Relaxed surfaces of V2O5 (C2/c)

Miller indices refer to the conventional cell with roughly a = 11.9 Å, b = 4.7 Å, c = 5.3 Å, beta = 104.4°. A slab's termination, or an adsorbate's site, needn't be the most stable one. Unless it was free, the lattice is the bulk crystal's, which may come from another functional.

A (111) slab with H added as an adsorbate (1 H, 60 O and 24 V atoms, net moment 1 μB), relaxed in r2SCAN+rVV10 with the first 28 atoms held:
85
Lattice="9.1516 0 0 1.0065 9.7487 0 0 0 23.4411" pbc="T T F"
O 5.494 1.682 5.846
O 7.331 3.766 5.856
O 2.741 8.133 5.999
O 8.932 0.252 6.201
O 4.859 5.146 6.181
O 0.862 5.815 6.459
O 2.605 1.129 6.613
O 7.487 6.335 6.617
O 5.467 8.313 6.718
V 6.303 2.604 6.831
O 0.506 3.153 6.782
V 8.399 4.78 6.788
V 3.926 9.203 6.865
V 1.887 7.029 7.072
O 2.878 3.78 7.333
O 7.888 8.819 7.39
V 1.813 2.573 7.634
V 8.486 0.207 7.704
V 4.476 4.961 7.697
V 6.825 7.611 7.657
O 7.351 1.603 7.77
O 3.141 6.279 7.89
O 5.193 3.286 8.061
O 1.012 8.09 8.12
O 7.962 4.477 8.309
O 3.629 9.041 8.438
O 5.804 5.87 8.54
O 0.753 0.952 8.564
O 3.061 1.908 9.232
O 8.08 6.887 9.199
O 1.011 3.436 9.276
O 6.038 8.334 9.285
O 3.619 4.512 9.812
O 8.697 9.434 9.811
O 1.481 6.276 10.024
V 9.425 7.574 10.048
V 1.802 0.382 10.104
O 5.555 1.404 10.115
V 4.329 2.696 10.117
V 6.883 5.266 10.066
O 5.969 3.951 10.379
O 1.866 8.843 10.435
O 3.974 7.025 10.525
O 7.99 2.173 10.63
V 0.477 3.431 10.829
O 8.412 4.713 10.844
V 7.059 0.86 10.914
V 2.992 5.759 10.854
V 5.545 8.289 10.873
O 4.365 9.587 10.895
O 1.183 1.608 11.166
O 6.28 6.422 11.18
O 8.966 7.49 11.644
O 3.795 2.687 11.675
O 1.733 4.21 11.721
O 6.889 8.952 11.753
O 8.188 0.231 12.438
O 4.078 5.146 12.432
O 2.218 6.805 12.477
O 5.997 1.593 12.641
O 4.837 7.749 12.852
O 8.706 2.796 12.998
O 2.713 9.549 13.014
O 6.675 4.526 13.23
V 8.159 8.209 13.207
V 0.385 1.061 13.288
V 2.988 3.537 13.339
V 5.465 5.913 13.273
O 1.9 2.32 13.619
O 7.098 7.036 13.596
V 3.967 8.833 13.883
V 7.679 3.517 14.146
V 1.923 6.683 14.07
V 5.621 1.246 14.183
O 4.267 3.01 14.209
O 9.578 7.454 14.269
O 2.088 4.957 14.37
O 7.506 9.574 14.396
O 3.964 0.322 14.491
O 9.2 0.812 14.802
O 5.027 5.847 14.778
H 0.507 4.525 15.003
O 3.127 7.772 14.962
O 6.703 2.422 15.075
O 8.694 4.413 15.21

A (111) slab with H added as an adsorbate (1 H, 60 O and 24 V atoms, net moment 1 μB), relaxed in r2SCAN+rVV10 with the first 28 atoms held:
85
Lattice="9.1516 0 0 1.0065 9.7487 0 0 0 23.4411" pbc="T T F"
O 5.494 1.682 5.846
O 7.331 3.766 5.856
O 2.741 8.133 5.999
O 8.932 0.252 6.201
O 4.859 5.146 6.181
O 0.862 5.815 6.459
O 2.605 1.129 6.613
O 7.487 6.335 6.617
O 5.467 8.313 6.718
V 6.303 2.604 6.831
O 0.506 3.153 6.782
V 8.399 4.78 6.788
V 3.926 9.203 6.865
V 1.887 7.029 7.072
O 2.878 3.78 7.333
O 7.888 8.819 7.39
V 1.813 2.573 7.634
V 8.486 0.207 7.704
V 4.476 4.961 7.697
V 6.825 7.611 7.657
O 7.351 1.603 7.77
O 3.141 6.279 7.89
O 5.193 3.286 8.061
O 1.012 8.09 8.12
O 7.962 4.477 8.309
O 3.629 9.041 8.438
O 5.804 5.87 8.54
O 0.753 0.952 8.564
O 3.067 1.904 9.229
O 8.087 6.893 9.202
O 1.005 3.424 9.295
O 6.047 8.34 9.284
O 3.619 4.515 9.803
O 8.706 9.431 9.78
O 1.465 6.277 10.05
V 1.804 0.378 10.099
O 5.567 1.398 10.105
V 4.349 2.684 10.101
V 6.887 5.276 10.056
V 9.432 7.567 10.069
O 5.976 3.96 10.37
O 1.865 8.839 10.436
O 3.973 7.038 10.486
O 8.006 2.165 10.588
V 0.449 3.423 10.847
O 8.415 4.724 10.838
V 3.027 5.765 10.847
V 7.082 0.843 10.89
V 5.562 8.31 10.878
O 4.373 9.591 10.894
O 1.207 1.594 11.164
O 6.283 6.444 11.168
O 3.838 2.681 11.675
O 1.738 4.211 11.743
O 8.944 7.529 11.66
O 6.906 8.987 11.743
O 8.176 0.238 12.408
O 4.094 5.18 12.372
O 2.224 6.831 12.489
O 6.019 1.64 12.651
O 4.838 7.769 12.82
O 8.801 2.817 12.887
O 2.706 9.587 13.054
V 2.903 3.568 13.197
O 6.643 4.515 13.156
V 5.505 5.907 13.229
V 0.356 1.127 13.256
V 8.178 8.255 13.292
O 1.937 2.339 13.636
O 7.105 7.054 13.563
V 3.973 8.842 13.868
V 7.705 3.528 14.104
V 1.928 6.69 14.074
V 5.617 1.334 14.18
O 9.528 7.583 14.229
O 7.52 9.539 14.348
O 4.362 2.972 14.355
O 2.205 5.048 14.355
O 3.991 0.309 14.475
O 5.057 5.813 14.74
O 9.132 0.934 14.771
O 3.139 7.751 14.95
H 4.625 3.602 15.04
O 6.706 2.367 15.096
O 8.513 4.463 15.08

A (111) slab with H added as an adsorbate (1 H, 60 O and 24 V atoms, net moment 1 μB), relaxed in r2SCAN+rVV10 with the first 28 atoms held:
85
Lattice="9.1516 0 0 1.0065 9.7487 0 0 0 23.4411" pbc="T T F"
O 5.494 1.682 5.846
O 7.331 3.766 5.856
O 2.741 8.133 5.999
O 8.932 0.252 6.201
O 4.859 5.146 6.181
O 0.862 5.815 6.459
O 2.605 1.129 6.613
O 7.487 6.335 6.617
O 5.467 8.313 6.718
V 6.303 2.604 6.831
O 0.506 3.153 6.782
V 8.399 4.78 6.788
V 3.926 9.203 6.865
V 1.887 7.029 7.072
O 2.878 3.78 7.333
O 7.888 8.819 7.39
V 1.813 2.573 7.634
V 8.486 0.207 7.704
V 4.476 4.961 7.697
V 6.825 7.611 7.657
O 7.351 1.603 7.77
O 3.141 6.279 7.89
O 5.193 3.286 8.061
O 1.012 8.09 8.12
O 7.962 4.477 8.309
O 3.629 9.041 8.438
O 5.804 5.87 8.54
O 0.753 0.952 8.564
O 3.053 1.905 9.22
O 8.086 6.883 9.196
O 1.004 3.424 9.31
O 6.046 8.343 9.291
O 3.625 4.516 9.792
O 8.689 9.433 9.792
V 1.799 0.382 10.101
O 5.562 1.404 10.087
V 4.327 2.7 10.093
V 6.885 5.285 10.056
O 1.481 6.264 10.051
V 9.436 7.561 10.061
O 5.983 3.965 10.372
O 1.86 8.841 10.435
O 3.974 7.036 10.502
O 8.003 2.173 10.586
V 7.058 0.862 10.875
V 0.452 3.426 10.861
O 8.431 4.716 10.852
V 3.024 5.757 10.858
V 5.546 8.307 10.878
O 4.361 9.598 10.889
O 1.197 1.596 11.178
O 6.288 6.442 11.167
O 3.803 2.685 11.64
O 8.951 7.504 11.643
O 1.781 4.195 11.769
O 6.878 8.994 11.771
O 8.178 0.244 12.414
O 4.088 5.173 12.378
O 2.204 6.836 12.506
O 6.011 1.65 12.624
O 4.812 7.767 12.82
O 8.799 2.823 12.893
O 2.712 9.616 13.05
V 0.332 1.128 13.235
O 6.65 4.535 13.195
V 8.125 8.239 13.213
V 2.899 3.622 13.307
V 5.487 5.913 13.264
O 7.065 7.06 13.594
O 1.929 2.369 13.65
V 3.969 8.856 13.862
V 5.456 1.553 14.133
O 4.319 2.969 14.144
V 7.711 3.545 14.126
V 1.906 6.71 14.09
O 2.211 4.965 14.332
O 9.565 7.503 14.278
O 4.039 0.304 14.446
O 7.575 9.605 14.521
O 9.111 0.93 14.767
O 5.01 5.843 14.757
O 3.118 7.794 14.949
H 7.35 0.126 15.034
O 6.671 2.398 15.084
O 8.527 4.455 15.118

A (111) slab with H added as an adsorbate (1 H, 60 O and 24 V atoms, net moment 1 μB), relaxed in r2SCAN+rVV10 with the first 28 atoms held:
85
Lattice="9.1516 0 0 1.0065 9.7487 0 0 0 23.4411" pbc="T T F"
O 5.494 1.682 5.846
O 7.331 3.766 5.856
O 2.741 8.133 5.999
O 8.932 0.252 6.201
O 4.859 5.146 6.181
O 0.862 5.815 6.459
O 2.605 1.129 6.613
O 7.487 6.335 6.617
O 5.467 8.313 6.718
V 6.303 2.604 6.831
O 0.506 3.153 6.782
V 8.399 4.78 6.788
V 3.926 9.203 6.865
V 1.887 7.029 7.072
O 2.878 3.78 7.333
O 7.888 8.819 7.39
V 1.813 2.573 7.634
V 8.486 0.207 7.704
V 4.476 4.961 7.697
V 6.825 7.611 7.657
O 7.351 1.603 7.77
O 3.141 6.279 7.89
O 5.193 3.286 8.061
O 1.012 8.09 8.12
O 7.962 4.477 8.309
O 3.629 9.041 8.438
O 5.804 5.87 8.54
O 0.753 0.952 8.564
O 3.086 1.909 9.21
O 8.08 6.881 9.197
O 1.021 3.43 9.284
O 6.037 8.33 9.287
O 3.628 4.527 9.805
O 8.704 9.423 9.802
O 1.491 6.278 10.037
V 1.806 0.374 10.095
O 5.556 1.391 10.099
V 4.378 2.668 10.068
V 6.89 5.276 10.067
V 9.432 7.562 10.053
O 5.98 3.95 10.366
O 1.869 8.842 10.442
O 3.977 7.028 10.547
O 8 2.161 10.568
V 0.489 3.447 10.847
O 8.422 4.72 10.84
V 7.103 0.853 10.917
V 3.009 5.74 10.86
V 5.537 8.287 10.875
O 4.368 9.591 10.886
O 1.209 1.613 11.148
O 6.284 6.425 11.183
O 8.963 7.489 11.642
O 3.838 2.675 11.655
O 1.754 4.238 11.715
O 6.883 8.961 11.756
O 8.204 0.239 12.401
O 4.05 5.16 12.447
O 2.201 6.848 12.537
O 6.064 1.636 12.633
O 8.787 2.82 12.878
O 4.836 7.77 12.857
O 2.733 9.602 13.028
V 0.389 1.146 13.242
V 3.11 3.484 13.238
O 6.658 4.566 13.226
V 8.128 8.251 13.184
V 5.484 5.926 13.299
O 1.981 2.336 13.593
O 7.099 7.062 13.613
V 3.985 8.879 13.881
V 7.73 3.54 14.115
V 1.9 6.779 14.116
V 5.683 1.298 14.182
O 4.348 3.007 14.188
O 9.581 7.535 14.302
O 2.081 4.941 14.416
O 7.54 9.601 14.39
O 4.001 0.34 14.48
O 9.184 0.943 14.76
H 1.241 4.557 14.775
O 5.024 5.876 14.797
O 3.112 7.823 14.979
O 6.74 2.43 15.084
O 8.673 4.405 15.08

A (111) slab (60 O and 24 V atoms), relaxed in r2SCAN+rVV10 with the first 28 atoms held:
84
Lattice="9.1516 0 0 1.0065 9.7487 0 0 0 23.4411" pbc="T T F"
O 5.494 1.682 5.846
O 7.331 3.766 5.856
O 2.741 8.133 5.999
O 8.932 0.252 6.201
O 4.859 5.146 6.181
O 0.862 5.815 6.459
O 2.605 1.129 6.613
O 7.487 6.335 6.617
O 5.467 8.313 6.718
V 6.303 2.604 6.831
O 0.506 3.153 6.782
V 8.399 4.78 6.788
V 3.926 9.203 6.865
V 1.887 7.029 7.072
O 2.878 3.78 7.333
O 7.888 8.819 7.39
V 1.813 2.573 7.634
V 8.486 0.207 7.704
V 4.476 4.961 7.697
V 6.825 7.611 7.657
O 7.351 1.603 7.77
O 3.141 6.279 7.89
O 5.193 3.286 8.061
O 1.012 8.09 8.12
O 7.962 4.477 8.309
O 3.629 9.041 8.438
O 5.804 5.87 8.54
O 0.753 0.952 8.564
O 3.068 1.903 9.22
O 8.085 6.895 9.204
O 1.012 3.425 9.292
O 6.037 8.336 9.284
O 3.625 4.519 9.784
O 8.707 9.431 9.776
V 1.801 0.381 10.098
O 5.557 1.395 10.103
V 4.351 2.677 10.093
V 6.888 5.275 10.059
O 1.465 6.278 10.052
V 9.433 7.565 10.069
O 5.978 3.957 10.368
O 1.865 8.842 10.439
O 3.968 7.027 10.508
O 7.999 2.163 10.576
O 8.419 4.726 10.842
V 3.025 5.739 10.848
V 7.09 0.846 10.887
V 0.476 3.443 10.854
V 5.551 8.304 10.876
O 4.367 9.592 10.894
O 1.201 1.603 11.161
O 6.277 6.437 11.17
O 3.815 2.695 11.654
O 1.757 4.219 11.725
O 8.947 7.533 11.663
O 6.899 8.974 11.742
O 8.173 0.253 12.405
O 4.073 5.167 12.382
O 2.203 6.829 12.509
O 6.018 1.643 12.636
O 4.82 7.778 12.825
O 8.786 2.836 12.88
O 2.69 9.591 13.057
V 0.351 1.16 13.248
O 6.628 4.518 13.176
V 5.492 5.914 13.241
V 3.016 3.548 13.313
V 8.161 8.257 13.287
O 1.949 2.343 13.614
O 7.096 7.051 13.557
V 3.947 8.84 13.873
V 7.677 3.517 14.113
V 1.908 6.666 14.082
V 5.582 1.34 14.158
O 4.322 2.968 14.166
O 9.517 7.557 14.229
O 2.223 4.993 14.334
O 7.499 9.536 14.328
O 3.966 0.305 14.487
O 5.045 5.869 14.743
O 9.116 0.98 14.764
O 3.094 7.738 14.947
O 6.649 2.356 15.088
O 8.487 4.439 15.097
